Relaxed structures: P-4m2 HgCdTe2(100) [zincblende (110)] on P3121 BaZnO2(10-10)

4 cells of HgCdTe2(100) on 3 of BaZnO2(10-10), with [001] along [0001]; the film is strained by +2.2% and −4.6% in the plane and +0.5% along its normal. The learned potential PET-MAD placed the film on the substrate, for up to three pairs of terminations. DFT then relaxed up to 6 Å on each side of the interface, with the rest of the substrate held and the rest of the film rigid, and the same atoms of each slab alone.

The interface (36 Ba, 20 Cd, 20 Hg, 72 O, 40 Te and 36 Zn atoms), relaxed in r2SCAN+rVV10:
224
Lattice="0 6.7012 0 -17.5882 0 0 0 0 56" pbc="T T F"
Ba -16.614 6.277 6.822
Ba -10.751 6.277 6.822
Ba -4.889 6.277 6.822
O -13.058 0.009 7.306
O -7.196 0.009 7.306
O -1.333 0.009 7.306
O -15.488 4.282 7.806
O -9.625 4.282 7.806
O -3.762 4.282 7.806
Ba -13.847 2.219 8.449
Ba -7.984 2.219 8.449
Ba -2.122 2.219 8.449
Zn -14.107 5.579 8.407
Zn -8.244 5.579 8.407
Zn -2.381 5.579 8.407
O -15.556 0.324 9.025
O -9.693 0.324 9.025
O -3.83 0.324 9.025
O -13.349 4.763 9.988
O -7.486 4.763 9.988
O -1.623 4.763 9.988
Ba -16.554 4.463 10.206
Ba -10.692 4.463 10.206
Ba -4.829 4.463 10.206
Zn -16.405 1.115 10.546
Zn -10.542 1.115 10.546
Zn -4.679 1.115 10.546
O -12.244 1.979 10.57
O -6.381 1.979 10.57
O -0.518 1.979 10.57
O -15.15 2.486 11.343
O -9.287 2.486 11.343
O -3.425 2.486 11.343
Zn -13.437 3.363 11.405
Zn -7.574 3.363 11.405
Zn -1.711 3.363 11.405
Ba -13.647 0.011 11.765
Ba -7.784 0.011 11.765
Ba -1.921 0.011 11.765
O -16.276 6.441 12.015
O -10.413 6.441 12.015
O -4.55 6.441 12.015
O -12.544 4.189 12.888
O -6.682 4.189 12.888
O -0.819 4.189 12.888
Ba -16.684 2.234 13.52
Ba -10.821 2.234 13.52
Ba -4.959 2.234 13.52
Zn -17.087 5.584 13.52
Zn -11.225 5.584 13.52
Zn -5.362 5.584 13.52
O -12.544 0.278 14.152
O -6.682 0.278 14.152
O -0.819 0.278 14.152
O -16.261 4.746 15.033
O -10.398 4.746 15.033
O -4.535 4.746 15.033
Ba -13.643 4.467 15.276
Ba -7.781 4.467 15.276
Ba -1.918 4.467 15.276
Zn -13.442 1.117 15.625
Zn -7.579 1.117 15.625
Zn -1.716 1.117 15.625
O -15.165 1.955 15.666
O -9.303 1.955 15.666
O -3.44 1.955 15.666
O -12.234 2.512 16.452
O -6.371 2.512 16.452
O -0.509 2.512 16.452
Zn -16.373 3.351 16.493
Zn -10.51 3.351 16.493
Zn -4.647 3.351 16.493
Ba -16.575 0 16.842
Ba -10.712 0 16.842
Ba -4.849 0 16.842
O -13.329 6.423 17.084
O -7.467 6.423 17.084
O -1.604 6.423 17.084
O -15.476 4.189 17.965
O -9.613 4.189 17.965
O -3.75 4.189 17.965
Ba -13.753 2.234 18.598
Ba -7.89 2.234 18.598
Ba -2.027 2.234 18.598
Zn -14.156 5.584 18.598
Zn -8.293 5.584 18.598
Zn -2.43 5.584 18.598
O -15.476 0.278 19.23
O -9.613 0.278 19.23
O -3.75 0.278 19.23
O -13.329 4.746 20.111
O -7.467 4.746 20.111
O -1.604 4.746 20.111
Ba -16.575 4.467 20.353
Ba -10.712 4.467 20.353
Ba -4.849 4.467 20.353
Zn -16.373 1.117 20.702
Zn -10.51 1.117 20.702
Zn -4.647 1.117 20.702
O -12.234 1.955 20.743
O -6.371 1.955 20.743
O -0.509 1.955 20.743
O -15.162 2.517 21.524
O -9.28 2.495 21.465
O -3.413 2.499 21.538
Zn -13.437 3.343 21.57
Zn -7.576 3.334 21.565
Zn -1.687 3.366 21.607
Ba -1.872 0.032 21.867
Ba -7.797 6.686 21.886
Ba -13.678 6.674 21.963
O -16.35 6.452 22.136
O -10.402 6.437 22.151
O -4.513 6.424 22.171
O -6.631 4.087 23.019
O -12.512 4.172 23.02
O -0.872 4.27 23.116
Ba -10.788 2.166 23.59
Zn -5.336 5.487 23.615
Ba -4.85 2.086 23.7
Zn -11.197 5.592 23.691
Zn -17.136 5.739 23.713
Ba -16.534 2.36 23.812
O -6.693 0.137 24.292
O -12.562 0.2 24.332
O -0.965 0.376 24.394
O -4.505 4.378 24.917
O -10.214 4.619 24.963
O -15.954 4.923 24.95
Ba -2.117 4.751 25.345
Ba -7.658 4.501 25.404
Zn -7.505 1.23 25.543
Ba -13.502 4.405 25.464
O -9.055 2.201 25.558
O -14.856 2.112 25.749
Zn -13.235 1.134 25.818
Zn -1.354 1.513 25.853
O -3.128 2.203 26.278
Zn -10.396 3.327 26.337
O -0.138 2.905 26.359
Zn -16.845 4.586 26.549
O -6.312 2.402 26.586
O -12.021 2.49 26.645
Zn -4.687 3.374 26.6
Cd -16.033 1.712 27.514
Te -4.913 5.75 28.049
Te -9.257 6.332 27.978
Te -0.386 6.336 28.12
Cd -3.009 1.076 28.204
Te -13.89 6.4 28.261
Cd -11.56 1.224 28.414
Cd -6.894 1.187 28.357
Te -15.773 2.799 30.236
Hg -9.11 4.856 30.301
Te -2.502 2.803 30.356
Hg -13.604 4.594 30.428
Te -7.007 2.93 30.498
Te -11.299 3.021 30.522
Hg -0.21 4.629 30.504
Hg -4.683 4.534 30.583
Cd -15.827 1.302 32.735
Cd -11.43 1.302 32.735
Cd -7.033 1.302 32.735
Cd -2.636 1.302 32.735
Te -13.628 6.269 32.737
Te -9.231 6.269 32.737
Te -4.834 6.269 32.737
Te -0.437 6.269 32.737
Te -15.827 2.901 35.053
Te -11.43 2.901 35.053
Te -7.033 2.901 35.053
Te -2.636 2.901 35.053
Hg -13.629 4.66 35.054
Hg -9.232 4.66 35.054
Hg -4.834 4.66 35.054
Hg -0.437 4.66 35.054
Cd -15.827 1.302 37.37
Cd -11.43 1.302 37.37
Cd -7.033 1.302 37.37
Cd -2.636 1.302 37.37
Te -13.628 6.269 37.371
Te -9.231 6.269 37.371
Te -4.834 6.269 37.371
Te -0.437 6.269 37.371
Te -15.827 2.901 39.687
Te -11.43 2.901 39.687
Te -7.033 2.901 39.687
Te -2.636 2.901 39.687
Hg -13.629 4.66 39.688
Hg -9.232 4.66 39.688
Hg -4.834 4.66 39.688
Hg -0.437 4.66 39.688
Cd -15.827 1.302 42.004
Cd -11.43 1.302 42.004
Cd -7.033 1.302 42.004
Cd -2.636 1.302 42.004
Te -13.628 6.269 42.005
Te -9.231 6.269 42.005
Te -4.834 6.269 42.005
Te -0.437 6.269 42.005
Te -15.827 2.901 44.321
Te -11.43 2.901 44.321
Te -7.033 2.901 44.321
Te -2.636 2.901 44.321
Hg -13.629 4.66 44.322
Hg -9.232 4.66 44.322
Hg -4.834 4.66 44.322
Hg -0.437 4.66 44.322
Te -13.623 6.335 46.594
Te -9.226 6.335 46.594
Te -4.829 6.335 46.594
Te -0.432 6.335 46.594
Cd -15.821 1.398 46.725
Cd -11.424 1.398 46.725
Cd -7.027 1.398 46.725
Cd -2.63 1.398 46.725
Hg -13.629 4.197 48.324
Hg -9.232 4.197 48.324
Hg -4.835 4.197 48.324
Hg -0.438 4.197 48.324
Te -15.827 2.754 49.182
Te -11.43 2.754 49.182
Te -7.033 2.754 49.182
Te -2.636 2.754 49.182

The strained slab of P-4m2 HgCdTe2(100) [zincblende (110)] alone (20 Cd, 20 Hg and 40 Te atoms), relaxed in r2SCAN+rVV10:
80
Lattice="0 6.7012 0 -17.5882 0 0 0 0 34.56" pbc="T T F"
Te -13.616 6.165 6.627
Te -9.219 6.165 6.627
Te -4.822 6.164 6.627
Te -0.425 6.165 6.627
Cd -15.815 0.878 7.502
Cd -11.418 0.878 7.501
Cd -7.021 0.878 7.501
Cd -2.624 0.877 7.501
Hg -13.617 4.811 9.056
Hg -9.22 4.811 9.056
Hg -4.823 4.811 9.056
Hg -0.426 4.811 9.056
Te -15.816 2.999 9.251
Te -11.419 2.999 9.251
Te -7.022 2.999 9.251
Te -2.625 2.999 9.251
Cd -15.818 1.316 11.499
Cd -11.421 1.316 11.499
Cd -7.024 1.316 11.499
Cd -2.627 1.316 11.499
Te -13.619 6.283 11.501
Te -9.222 6.283 11.501
Te -4.825 6.283 11.501
Te -0.428 6.283 11.501
Te -15.818 2.914 13.817
Te -11.421 2.914 13.817
Te -7.024 2.914 13.817
Te -2.627 2.914 13.817
Hg -13.62 4.674 13.818
Hg -9.223 4.674 13.818
Hg -4.826 4.674 13.818
Hg -0.429 4.674 13.818
Cd -15.818 1.316 16.134
Cd -11.421 1.316 16.134
Cd -7.024 1.316 16.134
Cd -2.627 1.316 16.134
Te -13.619 6.283 16.135
Te -9.222 6.283 16.135
Te -4.825 6.283 16.135
Te -0.428 6.283 16.135
Te -15.818 2.914 18.451
Te -11.421 2.914 18.451
Te -7.024 2.914 18.451
Te -2.627 2.914 18.451
Hg -13.62 4.674 18.452
Hg -9.223 4.674 18.452
Hg -4.826 4.674 18.452
Hg -0.429 4.674 18.452
Cd -15.818 1.316 20.768
Cd -11.421 1.316 20.768
Cd -7.024 1.316 20.768
Cd -2.627 1.316 20.768
Te -13.619 6.283 20.77
Te -9.222 6.283 20.77
Te -4.825 6.283 20.77
Te -0.428 6.283 20.77
Te -15.818 2.914 23.085
Te -11.421 2.914 23.085
Te -7.024 2.914 23.085
Te -2.627 2.914 23.085
Hg -13.62 4.674 23.086
Hg -9.223 4.674 23.086
Hg -4.826 4.674 23.086
Hg -0.429 4.674 23.086
Te -13.615 6.348 25.358
Te -9.218 6.348 25.358
Te -4.821 6.348 25.358
Te -0.424 6.348 25.358
Cd -15.813 1.412 25.489
Cd -11.415 1.412 25.489
Cd -7.018 1.412 25.489
Cd -2.621 1.412 25.489
Hg -13.621 4.21 27.088
Hg -9.224 4.21 27.088
Hg -4.827 4.21 27.088
Hg -0.43 4.21 27.088
Te -15.819 2.768 27.946
Te -11.421 2.768 27.946
Te -7.024 2.768 27.946
Te -2.627 2.768 27.946

The interface (36 Ba, 20 Cd, 20 Hg, 72 O, 40 Te and 36 Zn atoms), relaxed in r2SCAN+rVV10:
224
Lattice="0 6.7012 0 -17.5882 0 0 0 0 56" pbc="T T F"
Ba -16.727 4.152 6.935
Ba -10.864 4.152 6.935
Ba -5.002 4.152 6.935
O -13.358 4.737 6.974
O -7.496 4.737 6.974
O -1.633 4.737 6.974
O -12.177 1.936 7.634
O -6.314 1.936 7.634
O -0.451 1.936 7.634
Zn -16.496 1.004 7.903
Zn -10.633 1.004 7.903
Zn -4.771 1.004 7.903
Zn -13.529 3.288 8.207
Zn -7.667 3.288 8.207
Zn -1.804 3.288 8.207
O -15.171 2.29 8.391
O -9.308 2.29 8.391
O -3.445 2.29 8.391
Ba -13.628 6.571 8.602
Ba -7.765 6.571 8.602
Ba -1.903 6.571 8.602
O -16.288 6.035 8.713
O -10.425 6.035 8.713
O -4.562 6.035 8.713
O -12.64 4.135 9.849
O -6.777 4.135 9.849
O -0.915 4.135 9.849
Zn -17.143 5.524 10.402
Zn -11.28 5.524 10.402
Zn -5.418 5.524 10.402
Ba -16.746 2.341 10.541
Ba -10.883 2.341 10.541
Ba -5.021 2.341 10.541
O -12.459 0.277 11.095
O -6.596 0.277 11.095
O -0.734 0.277 11.095
O -16.261 4.746 11.948
O -10.398 4.746 11.948
O -4.535 4.746 11.948
Ba -13.643 4.467 12.19
Ba -7.781 4.467 12.19
Ba -1.918 4.467 12.19
Zn -13.442 1.117 12.54
Zn -7.579 1.117 12.54
Zn -1.716 1.117 12.54
O -15.165 1.955 12.58
O -9.303 1.955 12.58
O -3.44 1.955 12.58
O -12.234 2.512 13.366
O -6.371 2.512 13.366
O -0.509 2.512 13.366
Zn -16.373 3.351 13.407
Zn -10.51 3.351 13.407
Zn -4.647 3.351 13.407
Ba -16.575 0 13.756
Ba -10.712 0 13.756
Ba -4.849 0 13.756
O -13.329 6.423 13.999
O -7.467 6.423 13.999
O -1.604 6.423 13.999
O -15.476 4.189 14.88
O -9.613 4.189 14.88
O -3.75 4.189 14.88
Ba -13.753 2.234 15.512
Ba -7.89 2.234 15.512
Ba -2.027 2.234 15.512
Zn -14.156 5.584 15.512
Zn -8.293 5.584 15.512
Zn -2.43 5.584 15.512
O -15.476 0.278 16.144
O -9.613 0.278 16.144
O -3.75 0.278 16.144
O -13.329 4.746 17.025
O -7.467 4.746 17.025
O -1.604 4.746 17.025
Ba -16.575 4.467 17.268
Ba -10.712 4.467 17.268
Ba -4.849 4.467 17.268
Zn -16.373 1.117 17.617
Zn -10.51 1.117 17.617
Zn -4.647 1.117 17.617
O -12.234 1.955 17.657
O -6.371 1.955 17.657
O -0.509 1.955 17.657
O -15.165 2.512 18.444
O -9.303 2.512 18.444
O -3.44 2.512 18.444
Zn -13.442 3.351 18.484
Zn -7.579 3.351 18.484
Zn -1.716 3.351 18.484
Ba -13.643 0 18.834
Ba -7.781 0 18.834
Ba -1.918 0 18.834
O -16.261 6.423 19.076
O -10.398 6.423 19.076
O -4.535 6.423 19.076
O -12.544 4.189 19.957
O -6.682 4.189 19.957
O -0.819 4.189 19.957
Ba -16.684 2.234 20.589
Ba -10.821 2.234 20.589
Ba -4.959 2.234 20.589
Zn -17.087 5.584 20.589
Zn -11.225 5.584 20.589
Zn -5.362 5.584 20.589
O -12.534 0.28 21.212
O -6.65 0.273 21.261
O -0.799 0.266 21.32
O -10.389 4.722 22.066
O -4.51 4.708 22.059
O -16.32 4.74 22.155
Ba -13.643 4.479 22.351
Ba -7.769 4.471 22.378
Ba -1.855 4.486 22.454
Zn -13.444 1.136 22.665
Zn -7.577 1.139 22.7
O -15.19 1.879 22.69
O -3.404 1.917 22.703
O -9.282 1.951 22.657
Zn -1.671 1.132 22.795
O -12.186 2.512 23.481
O -6.328 2.514 23.538
Zn -10.468 3.341 23.542
Zn -4.599 3.329 23.532
Zn -16.289 3.313 23.598
O -0.441 2.501 23.669
Ba -10.706 0.015 23.798
Ba -4.91 0.016 23.781
Ba -16.59 0.017 24.002
O -13.22 6.472 24.112
O -7.446 6.495 24.191
O -1.599 6.534 24.4
O -14.973 4.042 24.808
O -9.263 4.102 24.803
O -3.385 4.124 24.767
Zn -14.154 5.591 25.523
Zn -8.488 5.654 25.587
Ba -13.496 2.192 25.716
Ba -7.822 2.24 25.713
Zn -2.796 5.679 25.678
Ba -2.045 2.211 25.772
O -9.617 0.493 26.099
O -15.169 0.375 26.237
O -3.96 0.466 26.2
Te -16.606 4.188 27.744
Te -12.339 4.943 27.783
Cd -5.053 6.59 27.94
Te -7.523 5.061 28.042
Cd -10.041 6.563 28.091
Te -3.326 4.406 28.213
Cd -14.927 6.403 28.26
Cd -1.016 5.698 28.865
Hg -12.203 3.402 30.119
Hg -7.807 3.25 30.226
Te -5.676 1.343 30.277
Te -1.068 1.329 30.325
Te -14.313 1.4 30.348
Te -10.044 1.535 30.329
Hg -16.446 3.215 30.334
Hg -3.424 2.862 30.61
Te -16.579 4.758 32.638
Te -12.182 4.758 32.638
Te -7.785 4.758 32.638
Te -3.388 4.758 32.638
Cd -14.381 6.493 32.636
Cd -9.984 6.493 32.636
Cd -5.587 6.493 32.636
Cd -1.19 6.493 32.636
Te -14.381 1.39 34.954
Te -9.984 1.39 34.954
Te -5.587 1.39 34.954
Te -1.19 1.39 34.954
Hg -16.58 3.15 34.955
Hg -12.183 3.15 34.955
Hg -7.786 3.15 34.955
Hg -3.389 3.15 34.955
Te -16.579 4.758 37.272
Te -12.182 4.758 37.272
Te -7.785 4.758 37.272
Te -3.388 4.758 37.272
Cd -14.381 6.493 37.271
Cd -9.984 6.493 37.271
Cd -5.587 6.493 37.271
Cd -1.19 6.493 37.271
Te -14.381 1.39 39.588
Te -9.984 1.39 39.588
Te -5.587 1.39 39.588
Te -1.19 1.39 39.588
Hg -16.58 3.15 39.589
Hg -12.183 3.15 39.589
Hg -7.786 3.15 39.589
Hg -3.389 3.15 39.589
Te -16.579 4.758 41.907
Te -12.182 4.758 41.907
Te -7.785 4.758 41.907
Te -3.388 4.758 41.907
Cd -14.381 6.493 41.905
Cd -9.984 6.493 41.905
Cd -5.587 6.493 41.905
Cd -1.19 6.493 41.905
Te -14.381 1.39 44.222
Te -9.984 1.39 44.222
Te -5.587 1.39 44.222
Te -1.19 1.39 44.222
Hg -16.58 3.15 44.223
Hg -12.183 3.15 44.223
Hg -7.786 3.15 44.223
Hg -3.389 3.15 44.223
Te -16.575 4.824 46.495
Te -12.178 4.824 46.495
Te -7.781 4.824 46.495
Te -3.384 4.824 46.495
Cd -14.375 6.588 46.626
Cd -9.978 6.588 46.626
Cd -5.581 6.588 46.626
Cd -1.184 6.588 46.626
Hg -16.58 2.686 48.225
Hg -12.183 2.686 48.225
Hg -7.786 2.686 48.225
Hg -3.389 2.686 48.225
Te -14.381 1.243 49.083
Te -9.984 1.243 49.083
Te -5.587 1.243 49.083
Te -1.19 1.243 49.083

The interface (36 Ba, 20 Cd, 20 Hg, 72 O, 40 Te and 36 Zn atoms), relaxed in r2SCAN+rVV10:
224
Lattice="0 6.7012 0 -17.5882 0 0 0 0 56" pbc="T T F"
O -12.37 1.656 6.858
O -6.508 1.656 6.858
O -0.645 1.656 6.858
Zn -16.454 1.402 7.133
Zn -10.591 1.402 7.133
Zn -4.728 1.402 7.133
O -15.073 2.436 7.835
O -9.21 2.436 7.835
O -3.348 2.436 7.835
Zn -13.297 2.989 7.789
Zn -7.435 2.989 7.789
Zn -1.572 2.989 7.789
Ba -13.692 6.457 7.955
Ba -7.829 6.457 7.955
Ba -1.966 6.457 7.955
O -16.19 6.549 8.348
O -10.328 6.549 8.348
O -4.465 6.549 8.348
O -12.61 4.204 9.047
O -6.747 4.204 9.047
O -0.884 4.204 9.047
Zn -17.086 5.571 9.687
Zn -11.223 5.571 9.687
Zn -5.36 5.571 9.687
Ba -16.675 2.254 9.894
Ba -10.813 2.254 9.894
Ba -4.95 2.254 9.894
O -12.629 0.233 10.377
O -6.766 0.233 10.377
O -0.903 0.233 10.377
O -16.34 4.733 11.273
O -10.477 4.733 11.273
O -4.614 4.733 11.273
Ba -13.648 4.493 11.5
Ba -7.785 4.493 11.5
Ba -1.923 4.493 11.5
Zn -13.442 1.11 11.872
Zn -7.579 1.11 11.872
Zn -1.716 1.11 11.872
O -15.165 1.955 11.935
O -9.303 1.955 11.935
O -3.44 1.955 11.935
O -12.234 2.512 12.722
O -6.371 2.512 12.722
O -0.509 2.512 12.722
Zn -16.373 3.351 12.762
Zn -10.51 3.351 12.762
Zn -4.647 3.351 12.762
Ba -16.575 0 13.112
Ba -10.712 0 13.112
Ba -4.849 0 13.112
O -13.329 6.423 13.354
O -7.467 6.423 13.354
O -1.604 6.423 13.354
O -15.476 4.189 14.235
O -9.613 4.189 14.235
O -3.75 4.189 14.235
Ba -13.753 2.234 14.867
Ba -7.89 2.234 14.867
Ba -2.027 2.234 14.867
Zn -14.156 5.584 14.867
Zn -8.293 5.584 14.867
Zn -2.43 5.584 14.867
O -15.476 0.278 15.499
O -9.613 0.278 15.499
O -3.75 0.278 15.499
O -13.329 4.746 16.381
O -7.467 4.746 16.381
O -1.604 4.746 16.381
Ba -16.575 4.467 16.623
Ba -10.712 4.467 16.623
Ba -4.849 4.467 16.623
Zn -16.373 1.117 16.972
Zn -10.51 1.117 16.972
Zn -4.647 1.117 16.972
O -12.234 1.955 17.013
O -6.371 1.955 17.013
O -0.509 1.955 17.013
O -15.165 2.512 17.799
O -9.303 2.512 17.799
O -3.44 2.512 17.799
Zn -13.442 3.351 17.84
Zn -7.579 3.351 17.84
Zn -1.716 3.351 17.84
Ba -13.643 0 18.189
Ba -7.781 0 18.189
Ba -1.918 0 18.189
O -16.261 6.423 18.431
O -10.398 6.423 18.431
O -4.535 6.423 18.431
O -12.544 4.189 19.312
O -6.682 4.189 19.312
O -0.819 4.189 19.312
Ba -16.684 2.234 19.945
Ba -10.821 2.234 19.945
Ba -4.959 2.234 19.945
Zn -17.087 5.584 19.945
Zn -11.225 5.584 19.945
Zn -5.362 5.584 19.945
O -12.544 0.278 20.577
O -6.682 0.278 20.577
O -0.819 0.278 20.577
O -16.277 4.708 21.436
O -10.395 4.843 21.49
O -4.643 4.78 21.551
Ba -1.994 4.443 21.717
Ba -13.657 4.471 21.679
Ba -7.708 4.489 21.789
Zn -1.822 1.123 21.941
Zn -7.653 1.196 21.903
Zn -13.425 1.107 22.072
O -15.165 1.92 22.147
O -3.465 2.034 22.107
O -9.302 2.155 22.07
O -6.296 2.375 22.788
O -0.515 2.475 22.845
O -12.261 2.531 22.899
Zn -16.387 3.333 22.912
Zn -10.586 3.462 22.912
Zn -4.681 3.381 23.045
Ba -10.605 0.074 23.231
Ba -16.726 6.687 23.209
Ba -5.031 0.016 23.31
O -13.14 6.357 23.423
O -1.897 6.46 23.4
O -7.876 6.619 23.369
O -15.49 4.224 24.368
O -3.483 4.028 24.491
O -9.793 4.211 24.499
Ba -8.011 2.237 24.847
O -6.634 4.445 24.849
Ba -1.953 1.951 24.934
Zn -14.14 5.722 24.879
Ba -13.885 2.299 25.026
Zn -8.169 5.51 24.963
Zn -2.459 5.604 25.074
O -15.471 0.366 25.352
O -4.022 0.123 25.791
O -9.213 6.652 26.085
O -1.045 6.095 26.259
Ba -5.009 4.543 26.56
O -13.477 5.108 26.581
Ba -10.98 4.854 26.657
Ba -16.431 4.993 26.689
Cd -4.38 0.976 27.749
Te -15.931 1.706 27.894
Te -11.512 1.763 28.024
Cd -13.707 6.671 28.119
Cd -1.017 0.346 28.2
Cd -8.984 0.45 28.184
Te -6.878 2.179 28.225
Te -2.337 2.773 28.242
Hg -15.877 3.225 30.157
Te -4.81 5.735 30.179
Hg -11.602 3.474 30.28
Te -9.317 5.338 30.331
Te -0.291 5.448 30.401
Hg -6.921 3.862 30.546
Te -13.769 5.221 30.501
Hg -2.686 4.048 30.802
Cd -13.613 0.319 32.702
Cd -9.216 0.319 32.702
Cd -4.819 0.319 32.702
Cd -0.421 0.319 32.702
Te -15.811 2.053 32.704
Te -11.414 2.053 32.704
Te -7.017 2.053 32.704
Te -2.62 2.053 32.704
Hg -15.812 3.662 35.021
Hg -11.415 3.662 35.021
Hg -7.017 3.662 35.021
Hg -2.62 3.662 35.021
Te -13.613 5.421 35.02
Te -9.216 5.421 35.02
Te -4.819 5.421 35.02
Te -0.422 5.421 35.02
Cd -13.613 0.319 37.337
Cd -9.216 0.319 37.337
Cd -4.819 0.319 37.337
Cd -0.421 0.319 37.337
Te -15.811 2.053 37.338
Te -11.414 2.053 37.338
Te -7.017 2.053 37.338
Te -2.62 2.053 37.338
Hg -15.812 3.662 39.655
Hg -11.415 3.662 39.655
Hg -7.017 3.662 39.655
Hg -2.62 3.662 39.655
Te -13.613 5.421 39.654
Te -9.216 5.421 39.654
Te -4.819 5.421 39.654
Te -0.422 5.421 39.654
Cd -13.613 0.319 41.971
Cd -9.216 0.319 41.971
Cd -4.819 0.319 41.971
Cd -0.421 0.319 41.971
Te -15.811 2.053 41.972
Te -11.414 2.053 41.972
Te -7.017 2.053 41.972
Te -2.62 2.053 41.972
Hg -15.812 3.662 44.289
Hg -11.415 3.662 44.289
Hg -7.017 3.662 44.289
Hg -2.62 3.662 44.289
Te -13.613 5.421 44.288
Te -9.216 5.421 44.288
Te -4.819 5.421 44.288
Te -0.422 5.421 44.288
Te -15.806 1.988 46.561
Te -11.409 1.988 46.561
Te -7.012 1.988 46.561
Te -2.615 1.988 46.561
Cd -13.607 0.223 46.692
Cd -9.21 0.223 46.692
Cd -4.813 0.223 46.692
Cd -0.416 0.223 46.692
Hg -15.812 4.126 48.291
Hg -11.415 4.126 48.291
Hg -7.018 4.126 48.291
Hg -2.621 4.126 48.291
Te -13.613 5.569 49.149
Te -9.216 5.569 49.149
Te -4.819 5.569 49.149
Te -0.422 5.569 49.149
